Relaxed point defects in GeSn2PbTe4 (R3m)

Each is one defect in a periodic cell, named by the atoms that it adds and removes. Nearby atoms may have rearranged, and its site needn't be the most stable one. Unless it was free, the lattice is the bulk crystal's, which may come from another functional.

One Pb vacancy (Ge7Pb6Sn14Te28, charge -2), relaxed in r2SCAN+rVV10:
55
Lattice="-11.0445 -3.8259 0 -8.8356 7.6518 0 -2.2089 -1.2753 -14.7261" pbc="T T T"
Te -13.275 -2.526 -13.337
Te -8.837 -2.464 -13.32
Te -19.913 1.348 -13.311
Te -15.462 1.319 -13.31
Te -11.051 1.316 -13.323
Te -6.648 1.342 -13.309
Te -13.299 5.17 -13.314
Sn -4.381 -0.1 -11.36
Sn -11.103 -3.931 -11.284
Sn -17.638 -0.066 -11.34
Sn -8.752 -0.117 -11.292
Sn -13.221 0.042 -11.267
Sn -15.452 3.729 -11.318
Sn -11.016 3.752 -11.331
Te -15.493 -1.153 -9.588
Te -11.072 -1.183 -9.564
Te -6.59 -1.225 -9.578
Te -17.737 2.637 -9.577
Te -13.275 2.656 -9.615
Te -8.849 2.656 -9.597
Te -11.127 6.429 -9.607
Pb -13.274 -2.618 -7.479
Pb -6.568 1.211 -7.453
Pb -15.442 1.315 -7.478
Pb -11.057 1.288 -7.472
Pb -8.749 -2.583 -7.442
Pb -8.913 5.049 -7.427
Te -11.058 -3.696 -5.668
Te -13.284 0.098 -5.672
Te -8.868 0.108 -5.678
Te -6.642 3.946 -5.681
Te -4.434 0.048 -5.619
Te -11.174 3.941 -5.634
Te -15.412 3.962 -5.624
Sn -8.949 2.596 -3.773
Sn -6.592 -1.355 -3.69
Sn -4.431 2.39 -3.701
Sn -13.249 2.5 -3.678
Sn -17.536 2.561 -3.741
Sn -11.032 6.244 -3.686
Sn -11.027 -1.341 -3.622
Te -8.871 -2.477 -1.917
Te -2.235 1.346 -1.935
Te -15.497 1.378 -1.905
Te -11.059 1.377 -1.942
Te -6.683 1.364 -1.916
Te -13.293 5.189 -1.928
Te -8.861 5.152 -1.914
Ge -6.573 3.641 -0.171
Ge -13.184 -0.222 -0.117
Ge -8.723 -0.157 -0.128
Ge -4.426 -0.152 -0.139
Ge -15.393 3.595 -0.09
Ge -10.908 3.667 -0.149
Ge -8.784 7.52 -0.117

One Sn vacancy (Ge7Pb7Sn13Te28, charge -2), loosely relaxed in r2SCAN+rVV10:
55
Lattice="-11.0445 -3.8259 0 -8.8356 7.6518 0 -2.2089 -1.2753 -14.7261" pbc="T T T"
Te -13.256 -2.503 -13.313
Te -8.853 -2.51 -13.311
Te -19.935 1.299 -13.323
Te -15.443 1.379 -13.309
Te -11.084 1.351 -13.335
Te -6.664 1.35 -13.313
Te -13.269 5.154 -13.32
Sn -17.67 -0.075 -11.399
Sn -8.774 -0.064 -11.354
Sn -4.448 -0.043 -11.388
Sn -10.982 3.763 -11.359
Sn -11.061 -3.88 -11.328
Sn -13.231 -0.098 -11.335
Sn -15.429 3.728 -11.302
Te -15.502 -1.169 -9.61
Te -11.074 -1.231 -9.643
Te -6.643 -1.155 -9.619
Te -13.273 2.629 -9.589
Te -8.856 2.627 -9.617
Te -17.704 2.659 -9.604
Te -11.101 6.477 -9.602
Pb -13.235 -2.588 -7.481
Pb -15.459 1.28 -7.49
Pb -8.842 5.09 -7.474
Pb -8.88 -2.591 -7.427
Pb -6.58 1.225 -7.432
Pb -11.035 1.369 -7.422
Pb -13.252 5.07 -7.433
Te -13.291 0.106 -5.651
Te -11.112 -3.734 -5.632
Te -8.862 0.093 -5.625
Te -4.384 0.069 -5.591
Te -15.515 3.931 -5.623
Te -11.069 3.941 -5.636
Te -6.641 3.943 -5.644
Sn -13.215 2.504 -3.67
Sn -8.853 2.495 -3.652
Sn -11.046 -1.368 -3.642
Sn -6.587 -1.334 -3.6
Sn -17.687 2.437 -3.596
Sn -4.371 2.471 -3.597
Te -8.868 -2.459 -1.926
Te -2.231 1.31 -1.906
Te -15.464 1.371 -1.93
Te -11.067 1.378 -1.929
Te -6.673 1.372 -1.929
Te -13.256 5.167 -1.914
Te -8.874 5.151 -1.916
Ge -4.333 -0.227 -0.162
Ge -15.193 3.785 -0.232
Ge -6.779 3.84 -0.218
Ge -13.237 -0.304 -0.14
Ge -8.754 -0.203 -0.108
Ge -10.979 3.68 -0.131
Ge -8.793 7.37 -0.147

One Ge vacancy (Ge6Pb7Sn14Te28, charge -2), loosely relaxed in r2SCAN+rVV10:
55
Lattice="-11.0445 -3.8259 0 -8.8356 7.6518 0 -2.2089 -1.2753 -14.7261" pbc="T T T"
Te -13.246 -2.477 -13.309
Te -8.854 -2.491 -13.321
Te -19.871 1.312 -13.314
Te -15.457 1.32 -13.308
Te -6.644 1.331 -13.33
Te -11.063 1.353 -13.315
Te -13.299 5.153 -13.306
Sn -11.022 -3.992 -11.407
Sn -4.388 -0.099 -11.389
Sn -17.757 0.024 -11.418
Sn -15.357 3.8 -11.41
Sn -11.006 3.784 -11.372
Sn -13.26 -0.133 -11.326
Sn -8.795 -0.086 -11.335
Te -15.481 -1.195 -9.557
Te -11.048 -1.196 -9.616
Te -6.653 -1.192 -9.615
Te -17.724 2.613 -9.613
Te -13.273 2.697 -9.59
Te -8.873 2.653 -9.628
Te -11.079 6.486 -9.647
Pb -8.859 -2.551 -7.489
Pb -13.268 -2.538 -7.524
Pb -11.043 1.242 -7.492
Pb -15.471 1.276 -7.527
Pb -6.604 1.259 -7.487
Pb -8.82 5.101 -7.509
Pb -13.238 5.079 -7.44
Te -13.288 0.122 -5.658
Te -8.876 0.056 -5.694
Te -4.42 0.14 -5.665
Te -15.504 3.945 -5.661
Te -6.657 3.94 -5.65
Te -11.082 -3.711 -5.641
Te -11.062 3.913 -5.639
Sn -11.013 -1.35 -3.641
Sn -6.658 -1.335 -3.629
Sn -17.698 2.48 -3.617
Sn -13.248 2.5 -3.638
Sn -4.359 2.463 -3.61
Sn -8.833 2.606 -3.615
Sn -11.027 6.275 -3.606
Te -8.868 -2.445 -1.911
Te -2.209 1.327 -1.876
Te -15.5 1.366 -1.92
Te -11.084 1.371 -1.916
Te -6.672 1.373 -1.917
Te -8.876 5.141 -1.9
Te -13.3 5.184 -1.908
Ge -13.163 -0.195 -0.093
Ge -8.748 -0.177 -0.129
Ge -4.356 -0.191 -0.067
Ge -6.581 3.648 -0.089
Ge -10.972 3.663 -0.112
Ge -15.412 3.565 -0.042

One Te vacancy (Ge7Pb7Sn14Te27, charge +2), relaxed in r2SCAN+rVV10:
55
Lattice="-11.0445 -3.8259 0 -8.8356 7.6518 0 -2.2089 -1.2753 -14.7261" pbc="T T T"
Te -19.808 1.339 -13.357
Te -13.253 -2.513 -13.316
Te -8.931 -2.452 -13.337
Te -15.473 1.298 -13.296
Te -11.047 1.311 -13.331
Te -6.645 1.325 -13.318
Sn -17.649 -0.098 -11.407
Sn -13.191 -0.097 -11.381
Sn -11.141 3.817 -11.4
Sn -11.006 -3.907 -11.325
Sn -8.822 -0.077 -11.338
Sn -4.383 -0.111 -11.272
Sn -15.369 3.771 -11.336
Te -15.476 -1.373 -9.754
Te -17.552 2.667 -9.698
Te -8.998 2.75 -9.719
Te -11.056 -1.192 -9.605
Te -13.282 2.595 -9.591
Te -6.651 -1.179 -9.531
Te -11.021 6.494 -9.537
Pb -8.848 -2.564 -7.495
Pb -11.01 1.248 -7.48
Pb -6.645 1.261 -7.455
Pb -13.24 5.053 -7.51
Pb -13.239 -2.533 -7.443
Pb -15.462 1.258 -7.406
Pb -8.82 5.066 -7.448
Te -4.463 0.091 -5.658
Te -15.491 3.89 -5.678
Te -11.067 -3.724 -5.642
Te -13.256 0.15 -5.62
Te -8.854 0.079 -5.603
Te -11.016 3.924 -5.629
Te -6.654 3.913 -5.605
Sn -11.08 -1.385 -3.667
Sn -6.522 -1.338 -3.719
Sn -8.918 2.556 -3.711
Sn -17.653 2.452 -3.638
Sn -13.296 2.51 -3.624
Sn -4.347 2.487 -3.646
Sn -11.018 6.326 -3.601
Te -8.9 -2.499 -1.911
Te -6.577 1.312 -1.892
Te -2.24 1.328 -1.869
Te -15.485 1.353 -1.905
Te -11.101 1.428 -1.872
Te -13.273 5.221 -1.909
Te -8.849 5.194 -1.896
Ge -4.721 -0.025 -0.29
Ge -19.543 3.767 -0.275
Ge -13.2 -0.215 -0.082
Ge -8.849 -0.134 -0.059
Ge -15.354 3.617 -0.1
Ge -11.011 3.574 -0.128
Ge -6.559 3.687 -0.073

One Te vacancy (Ge7Pb7Sn14Te27, charge -2), relaxed in r2SCAN+rVV10:
55
Lattice="-11.0445 -3.8259 0 -8.8356 7.6518 0 -2.2089 -1.2753 -14.7261" pbc="T T T"
Te -13.317 -2.488 -13.372
Te -8.921 -2.459 -13.355
Te -19.93 1.392 -13.351
Te -11.127 1.368 -13.352
Te -15.527 1.311 -13.309
Te -6.692 1.402 -13.317
Te -13.355 5.206 -13.341
Sn -11.067 3.888 -11.485
Sn -11.077 -3.925 -11.381
Sn -17.73 -0.066 -11.363
Sn -8.909 -0.052 -11.399
Sn -4.467 -0.055 -11.43
Sn -15.447 3.815 -11.425
Sn -13.28 -0.055 -11.324
Te -6.733 -1.135 -9.664
Te -13.332 2.669 -9.667
Te -8.958 2.687 -9.655
Te -11.131 -1.15 -9.63
Te -15.568 -1.145 -9.618
Te -17.743 2.702 -9.611
Te -11.151 6.514 -9.63
Pb -8.889 5.111 -7.552
Pb -11.089 1.252 -7.463
Pb -6.687 1.26 -7.494
Pb -15.493 1.449 -7.452
Pb -13.312 5.126 -7.483
Pb -8.873 -2.554 -7.439
Pb -13.403 -2.521 -7.416
Te -11.127 -3.699 -5.7
Te -13.353 0.131 -5.672
Te -8.912 0.125 -5.653
Te -4.567 0.102 -5.655
Te -11.119 3.956 -5.69
Te -6.716 3.968 -5.697
Te -15.518 4.015 -5.632
Sn -11.027 -1.405 -3.683
Sn -17.677 2.513 -3.712
Sn -8.817 2.516 -3.681
Sn -4.448 2.499 -3.702
Sn -13.298 2.635 -3.595
Sn -11.141 6.253 -3.614
Te -11.134 1.323 -1.976
Te -6.701 1.346 -1.96
Te -15.524 1.381 -1.968
Te -2.302 1.379 -1.956
Te -8.883 5.242 -2.01
Te -8.856 -2.476 -1.939
Sn -12.949 4.989 -1.639
Ge -15.197 3.77 -0.303
Ge -4.404 -0.29 -0.239
Ge -13.262 -0.226 -0.152
Ge -8.794 -0.214 -0.222
Ge -6.606 3.584 -0.208
Ge -19.656 3.809 -0.239
Ge -11.16 3.372 -0.141

One Te vacancy (Ge7Pb7Sn14Te27, charge -4), relaxed in r2SCAN+rVV10:
55
Lattice="-11.0445 -3.8259 0 -8.8356 7.6518 0 -2.2089 -1.2753 -14.7261" pbc="T T T"
Ge -11.001 6.035 -14.692
Ge -13.144 2.527 -14.557
Te -8.825 -2.514 -13.286
Te -19.882 1.266 -13.254
Te -15.487 1.286 -13.289
Te -6.58 1.315 -13.279
Sn -13.165 5.004 -13.265
Te -13.246 -2.478 -13.246
Te -11.004 1.274 -13.248
Sn -4.277 -0.389 -11.4
Sn -15.187 3.8 -11.388
Sn -10.962 -3.941 -11.308
Sn -13.198 -0.049 -11.284
Sn -8.787 -0.03 -11.265
Sn -17.642 -0.145 -11.223
Te -15.44 -1.217 -9.569
Te -11.035 -1.211 -9.594
Te -6.615 -1.244 -9.614
Te -17.65 2.642 -9.586
Te -8.867 2.582 -9.583
Te -13.21 2.635 -9.536
Te -10.997 6.422 -9.548
Pb -15.347 1.261 -7.592
Pb -6.672 1.324 -7.559
Pb -8.753 5.045 -7.551
Pb -13.257 -2.669 -7.476
Pb -11.007 1.289 -7.488
Pb -13.2 5.068 -7.505
Pb -8.774 -2.607 -7.433
Te -11.037 -3.793 -5.669
Te -11.034 3.919 -5.667
Te -13.245 0.083 -5.612
Te -8.841 0.085 -5.649
Te -4.435 0.086 -5.601
Te -15.433 3.898 -5.624
Te -6.614 3.869 -5.64
Sn -4.371 2.49 -3.659
Sn -6.594 -1.381 -3.597
Sn -11.006 -1.32 -3.579
Sn -17.659 2.535 -3.604
Sn -13.167 2.45 -3.585
Sn -8.764 2.474 -3.617
Sn -11.028 6.347 -3.63
Te -8.832 -2.539 -1.901
Te -15.478 1.348 -1.9
Te -11.018 1.266 -1.906
Te -6.63 1.338 -1.899
Te -2.223 1.347 -1.903
Te -13.235 5.182 -1.903
Te -8.85 5.153 -1.896
Ge -13.105 -0.127 -0.054
Ge -6.475 3.603 -0.069
Ge -4.178 -0.291 -0.012
Ge -8.717 0.02 -0.009
Ge -15.512 3.647 -0.035

One interstitial Pb atom (Ge7Pb8Sn14Te28, charge +2), loosely relaxed in r2SCAN+rVV10:
57
Lattice="-11.0445 -3.8259 0 -8.8356 7.6518 0 -2.2089 -1.2753 -14.7261" pbc="T T T"
Pb -15.422 3.803 -14.314
Te -6.656 1.314 -13.364
Te -13.26 -2.528 -13.318
Te -19.916 1.279 -13.309
Te -11.05 1.334 -13.303
Te -9.09 -2.363 -13.109
Te -15.549 0.91 -13.116
Te -12.971 5.336 -13.129
Sn -11.041 -3.833 -11.27
Sn -13.282 -0.043 -11.33
Sn -8.835 -0.026 -11.262
Sn -4.326 -0.003 -11.255
Sn -11.097 3.753 -11.287
Sn -17.637 -0.022 -11.167
Sn -15.465 3.826 -11.05
Te -11.037 -1.268 -9.56
Te -6.627 -1.223 -9.593
Te -13.299 2.592 -9.553
Te -17.694 2.573 -9.543
Te -11.094 6.373 -9.524
Te -15.467 -1.18 -9.45
Te -8.901 2.598 -9.414
Pb -13.201 -2.617 -7.539
Pb -8.829 -2.495 -7.505
Pb -11.055 1.251 -7.528
Pb -6.652 1.307 -7.485
Pb -8.848 5.055 -7.462
Pb -15.447 1.221 -7.392
Pb -13.231 5.053 -7.417
Te -10.983 -3.745 -5.682
Te -13.265 -0.06 -5.65
Te -8.93 0.065 -5.666
Te -4.426 0.076 -5.668
Te -11.039 3.805 -5.632
Te -15.515 3.904 -5.612
Te -6.649 3.891 -5.582
Sn -10.995 -1.349 -3.776
Sn -6.711 -1.232 -3.81
Sn -13.243 2.418 -3.782
Sn -10.944 6.429 -3.78
Sn -4.411 2.448 -3.733
Sn -17.622 2.493 -3.688
Sn -8.883 2.567 -3.701
Te -13.253 5.118 -2.55
Te -8.758 -2.472 -1.877
Te -15.519 1.309 -1.912
Te -11.082 1.322 -1.925
Te -6.629 1.34 -1.884
Te -2.227 1.281 -1.947
Te -8.889 5.112 -1.893
Ge -4.427 0.487 -0.384
Ge -15.818 3.536 -0.288
Ge -10.664 3.557 -0.333
Ge -13.156 -0.065 -0.058
Ge -8.844 -0.142 -0.077
Ge -19.811 3.766 -0.064
Ge -6.585 3.756 -0.123

One interstitial Pb atom (Ge7Pb8Sn14Te28, charge -4), loosely relaxed in r2SCAN+rVV10:
57
Lattice="-11.0445 -3.8259 0 -8.8356 7.6518 0 -2.2089 -1.2753 -14.7261" pbc="T T T"
Ge -17.698 2.613 -14.673
Te -8.797 -2.472 -13.261
Te -19.87 1.312 -13.281
Te -15.588 1.276 -13.299
Te -13.17 -2.511 -13.202
Te -6.605 1.252 -13.172
Te -13.191 5.173 -13.192
Te -11.133 1.389 -13.07
Sn -10.982 -3.8 -11.401
Sn -17.66 -0.011 -11.436
Sn -8.84 -0.042 -11.443
Sn -4.364 0.019 -11.416
Sn -13.338 0.074 -11.368
Sn -15.458 3.843 -11.381
Sn -10.968 3.78 -11.305
Te -11.173 -1.172 -9.659
Te -6.561 -1.188 -9.721
Te -15.648 -1.173 -9.599
Te -8.824 2.453 -9.574
Te -17.648 2.617 -9.596
Te -11.005 6.48 -9.599
Te -13.238 2.556 -9.534
Pb -13.393 -2.454 -7.792
Pb -8.788 -2.371 -7.793
Pb -8.81 4.986 -7.691
Pb -13.26 5.153 -7.631
Pb -11.056 1.279 -7.491
Pb -15.406 1.275 -7.441
Pb -6.607 1.271 -7.355
Te -11.08 -3.734 -6.353
Te -15.563 4.004 -5.973
Te -11.085 3.901 -5.707
Te -4.312 -0.085 -5.625
Te -6.638 3.876 -5.599
Te -13.241 0.046 -5.543
Te -8.849 0.015 -5.505
Sn -6.547 -1.186 -3.792
Sn -4.435 2.449 -3.776
Sn -18.725 2.797 -3.846
Sn -13.006 2.485 -3.747
Sn -10.63 6.379 -3.715
Sn -10.944 -1.971 -3.633
Sn -8.825 2.563 -3.626
Pb -15.862 3.309 -2.764
Te -12.94 5.229 -1.956
Te -6.72 1.298 -1.896
Te -10.987 1.34 -1.752
Te -2.224 1.299 -1.745
Te -15.441 0.653 -1.628
Te -8.929 -2.092 -1.545
Te -8.765 4.965 -1.501
Ge -4.133 -0.212 -0.15
Ge -10.996 3.705 -0.2
Ge -10.977 -3.775 -0.066
Ge -13.268 -0.155 -0.049
Ge -8.831 0.162 -0.014
Ge -6.6 3.714 -0.033

One interstitial Pb atom (Ge7Pb8Sn14Te28, charge -1, atomic moments summing to 0.6 μB), loosely relaxed in r2SCAN+rVV10:
57
Lattice="-11.0445 -3.8259 0 -8.8356 7.6518 0 -2.2089 -1.2753 -14.7261" pbc="T T T"
Te -8.841 -1.752 -13.587
Te -13.133 -2.664 -13.343
Te -15.318 1.025 -13.322
Te -11.052 1.209 -13.288
Te -6.499 1.248 -13.265
Te -8.952 4.8 -13.275
Te -13.328 4.973 -13.309
Ge -17.679 3.549 -12.57
Sn -4.402 0.074 -11.555
Sn -17.701 0.036 -11.53
Sn -13.228 -0.003 -11.508
Sn -11.197 3.835 -11.524
Sn -8.811 0.209 -11.399
Sn -11.218 -3.808 -11.321
Sn -15.35 3.803 -11.276
Te -15.438 -1.429 -9.6
Te -10.934 -1.406 -9.586
Te -6.609 -1.378 -9.636
Te -13.218 2.311 -9.48
Te -8.803 2.62 -9.459
Te -11.062 6.19 -9.45
Te -17.624 2.375 -9.366
Pb -13.259 -2.55 -7.726
Pb -8.781 -2.591 -7.671
Pb -6.646 1.34 -7.683
Pb -13.321 5.058 -7.715
Pb -15.466 1.2 -7.585
Pb -11.025 1.255 -7.628
Pb -8.867 5.117 -7.529
Te -4.365 -0.191 -5.693
Te -13.176 -0.091 -5.65
Te -10.98 -3.832 -5.612
Te -8.762 -0.109 -5.635
Te -15.464 3.651 -5.603
Te -11.099 3.679 -5.604
Te -6.628 3.686 -5.6
Sn -4.421 2.514 -3.971
Sn -6.65 -1.243 -3.88
Sn -11.047 6.437 -3.886
Sn -11.05 -1.186 -3.832
Sn -13.291 2.552 -3.767
Sn -8.921 2.596 -3.828
Sn -17.705 2.669 -3.84
Te -6.58 1.191 -2.085
Te -8.924 -2.545 -1.965
Te -15.472 0.915 -1.957
Te -11.116 1.247 -1.974
Te -2.068 1.209 -2.007
Te -8.843 4.997 -1.897
Te -13.132 5.125 -1.945
Ge -4.445 0.205 -0.465
Ge -11.108 -3.642 -0.38
Ge -13.287 0.078 -0.36
Ge -8.885 0.232 -0.437
Pb -15.494 3.719 -0.39
Ge -6.82 3.906 -0.322
Ge -11.094 3.999 -0.342

One interstitial Pb atom (Ge7Pb8Sn14Te28, charge -3, atomic moments summing to 0.5 μB), relaxed in r2SCAN+rVV10:
57
Lattice="-11.0445 -3.8259 0 -8.8356 7.6518 0 -2.2089 -1.2753 -14.7261" pbc="T T T"
Ge -10.98 -1.202 -14.692
Te -8.791 -2.534 -13.28
Te -19.85 1.327 -13.279
Te -15.575 1.307 -13.274
Te -13.174 -2.495 -13.204
Te -6.618 1.268 -13.194
Te -13.212 5.148 -13.186
Te -11.109 1.353 -13.115
Sn -10.991 -3.806 -11.388
Sn -8.795 -0.056 -11.406
Sn -17.652 -0.015 -11.439
Sn -4.357 0.01 -11.426
Sn -13.305 0.058 -11.394
Sn -15.432 3.826 -11.334
Sn -10.965 3.762 -11.328
Te -6.531 -1.18 -9.693
Te -15.642 -1.192 -9.629
Te -11.181 -1.158 -9.649
Te -8.829 2.436 -9.586
Te -17.66 2.609 -9.584
Te -11.017 6.467 -9.623
Te -13.231 2.569 -9.539
Pb -13.409 -2.446 -7.8
Pb -8.793 -2.369 -7.786
Pb -8.781 4.964 -7.678
Pb -13.192 5.144 -7.576
Pb -15.398 1.232 -7.463
Pb -11.062 1.284 -7.48
Pb -6.607 1.29 -7.344
Te -11.092 -3.746 -6.397
Te -15.54 3.968 -6.037
Te -4.329 -0.043 -5.6
Te -11.069 3.875 -5.636
Te -6.65 3.913 -5.621
Te -13.234 0.032 -5.543
Te -8.85 0.032 -5.495
Sn -18.837 2.792 -3.912
Sn -6.533 -1.099 -3.779
Sn -12.991 2.437 -3.707
Sn -4.399 2.48 -3.685
Sn -10.706 6.357 -3.666
Sn -10.986 -1.961 -3.629
Sn -8.802 2.548 -3.625
Pb -15.987 3.422 -2.966
Te -6.685 1.313 -1.884
Te -13.016 5.217 -1.913
Te -10.992 1.351 -1.777
Te -2.255 1.32 -1.739
Te -15.414 0.814 -1.638
Te -8.979 -2.152 -1.542
Te -8.8 5.006 -1.498
Ge -11 3.706 -0.177
Ge -4.157 -0.223 -0.138
Ge -13.271 -0.146 -0.061
Ge -19.804 3.773 -0.031
Ge -6.565 3.77 -0.041
Ge -15.392 3.885 -0.008

One interstitial Sn atom (Ge7Pb7Sn15Te28, charge +2), relaxed in r2SCAN+rVV10:
57
Lattice="-11.0445 -3.8259 0 -8.8356 7.6518 0 -2.2089 -1.2753 -14.7261" pbc="T T T"
Sn -15.375 3.772 -14.33
Te -6.66 1.294 -13.363
Te -13.259 -2.527 -13.325
Te -19.909 1.283 -13.305
Te -11.077 1.354 -13.3
Te -13.011 5.345 -13.158
Te -9.039 -2.369 -13.149
Te -15.581 0.915 -13.147
Sn -11.03 -3.837 -11.291
Sn -13.289 -0.048 -11.332
Sn -8.849 -0.025 -11.278
Sn -4.331 0.002 -11.253
Sn -11.097 3.765 -11.29
Sn -17.644 -0.036 -11.167
Sn -15.469 3.825 -11.121
Te -11.05 -1.262 -9.575
Te -6.642 -1.222 -9.621
Te -17.692 2.574 -9.572
Te -13.311 2.605 -9.581
Te -11.083 6.393 -9.531
Te -15.479 -1.179 -9.449
Te -8.919 2.602 -9.427
Pb -13.203 -2.61 -7.519
Pb -8.826 -2.501 -7.51
Pb -11.068 1.248 -7.529
Pb -6.656 1.305 -7.475
Pb -8.837 5.06 -7.454
Pb -15.444 1.226 -7.385
Pb -13.229 5.053 -7.423
Te -10.984 -3.733 -5.672
Te -8.939 0.062 -5.667
Te -4.435 0.08 -5.668
Te -13.27 -0.045 -5.64
Te -11.039 3.812 -5.641
Te -15.515 3.914 -5.608
Te -6.652 3.899 -5.58
Sn -6.718 -1.225 -3.801
Sn -13.238 2.423 -3.777
Sn -10.945 6.424 -3.777
Sn -10.981 -1.355 -3.735
Sn -4.403 2.446 -3.711
Sn -17.621 2.497 -3.667
Sn -8.875 2.554 -3.69
Te -13.258 5.13 -2.491
Te -8.75 -2.463 -1.867
Te -15.505 1.317 -1.912
Te -11.093 1.335 -1.917
Te -6.628 1.337 -1.877
Te -2.229 1.265 -1.941
Te -8.904 5.117 -1.891
Ge -4.421 0.416 -0.341
Ge -10.705 3.586 -0.325
Ge -15.727 3.528 -0.227
Ge -13.156 -0.092 -0.066
Ge -8.838 -0.14 -0.076
Ge -6.577 3.737 -0.121
Ge -19.794 3.759 -0.072

One interstitial Sn atom (Ge7Pb7Sn15Te28, charge +4), relaxed in r2SCAN+rVV10:
57
Lattice="-11.0445 -3.8259 0 -8.8356 7.6518 0 -2.2089 -1.2753 -14.7261" pbc="T T T"
Ge -13.309 1.273 -14.528
Te -13.257 -2.504 -13.407
Te -8.838 -2.477 -13.373
Te -19.886 1.348 -13.423
Te -6.679 1.37 -13.394
Te -15.664 1.137 -13.256
Te -10.943 1.192 -13.344
Te -13.308 5.478 -13.289
Sn -11.001 -3.82 -11.37
Sn -15.442 3.796 -11.402
Sn -11.063 3.87 -11.382
Sn -8.797 -0.118 -11.331
Sn -17.744 0.01 -11.185
Sn -13.2 0.002 -11.228
Sn -4.356 0.223 -11.233
Te -6.602 -1.205 -9.66
Te -17.7 2.639 -9.654
Te -13.293 2.614 -9.679
Te -8.958 2.612 -9.65
Te -11.048 6.483 -9.685
Te -11.051 -1.233 -9.621
Te -15.518 -1.147 -9.563
Pb -8.761 -2.491 -7.552
Pb -13.168 5.177 -7.569
Pb -13.219 -2.488 -7.494
Pb -11.117 1.272 -7.513
Pb -6.692 1.318 -7.527
Pb -8.791 5.057 -7.544
Pb -15.465 1.371 -7.438
Te -11.036 -3.764 -5.756
Te -13.315 0.102 -5.679
Te -8.916 0.077 -5.708
Te -4.466 0.114 -5.744
Te -11.054 3.908 -5.732
Te -6.648 3.914 -5.691
Te -15.41 3.98 -5.713
Sn -11.05 6.413 -3.98
Sn -6.752 -1.033 -3.881
Sn -17.437 2.651 -3.874
Sn -11.056 -1.464 -3.738
Sn -4.397 2.532 -3.692
Sn -13.224 2.576 -3.712
Sn -8.816 2.609 -3.714
Te -8.707 5.316 -2.193
Te -11.082 1.193 -2.063
Te -13.432 5.25 -2.07
Te -8.825 -2.481 -2.016
Te -2.265 1.295 -2.004
Te -15.457 1.376 -2.004
Te -6.686 1.375 -1.992
Sn -11.033 4.975 -0.673
Ge -13.259 -0.297 -0.211
Ge -8.659 -0.148 -0.188
Ge -15.44 3.668 -0.187
Ge -6.536 3.872 -0.196
Ge -10.836 -3.651 -0.148
Ge -4.491 0.182 -0.085

One interstitial Sn atom (Ge7Pb7Sn15Te28, charge -2), relaxed in r2SCAN+rVV10:
57
Lattice="-11.0445 -3.8259 0 -8.8356 7.6518 0 -2.2089 -1.2753 -14.7261" pbc="T T T"
Te -13.268 -2.518 -13.388
Te -19.917 1.304 -13.408
Te -15.563 1.298 -13.372
Te -6.599 1.276 -13.412
Te -8.808 -2.467 -13.319
Te -11.066 1.394 -13.315
Te -13.277 5.153 -13.299
Sn -13.312 0.001 -11.611
Sn -11.076 -3.904 -11.498
Sn -17.679 -0.101 -11.492
Sn -8.819 -0.043 -11.502
Sn -15.45 3.671 -11.469
Sn -4.405 -0.034 -11.389
Sn -10.998 3.73 -11.363
Te -11.201 -1.195 -9.934
Te -15.553 -1.284 -9.754
Te -17.799 2.512 -9.836
Te -6.686 -1.104 -9.728
Te -13.179 2.546 -9.711
Te -11.08 6.51 -9.608
Te -8.87 2.645 -9.543
Sn -15.995 3.839 -7.698
Pb -15.228 0.948 -7.588
Pb -13.184 5.004 -7.636
Pb -13.226 -2.576 -7.509
Pb -9.445 -1.989 -7.454
Pb -10.957 1.11 -7.499
Pb -6.608 1.237 -7.544
Pb -8.776 5.089 -7.509
Te -4.419 0.061 -5.719
Te -6.536 3.982 -5.654
Te -11.032 3.853 -5.649
Te -11.086 -3.729 -5.545
Te -13.145 0.12 -5.476
Te -8.727 0.201 -5.415
Te -15.408 3.863 -4.93
Sn -4.384 2.444 -3.697
Sn -11.05 6.237 -3.674
Sn -10.986 -1.32 -3.6
Sn -17.638 2.443 -3.621
Sn -13.11 2.45 -3.56
Sn -8.758 2.59 -3.608
Sn -6.584 -1.236 -3.512
Te -15.461 1.301 -1.868
Te -2.204 1.307 -1.937
Te -6.602 1.465 -1.86
Te -8.825 -2.473 -1.807
Te -10.9 1.364 -1.809
Te -13.215 5.172 -1.833
Te -8.964 5.18 -1.794
Ge -13.187 -0.202 -0.204
Ge -15.496 3.619 -0.177
Ge -10.919 3.787 -0.185
Ge -8.827 -0.158 -0.15
Ge -4.339 -0.181 -0.133
Ge -6.51 3.708 -0.144
Ge -8.802 7.526 -0.148
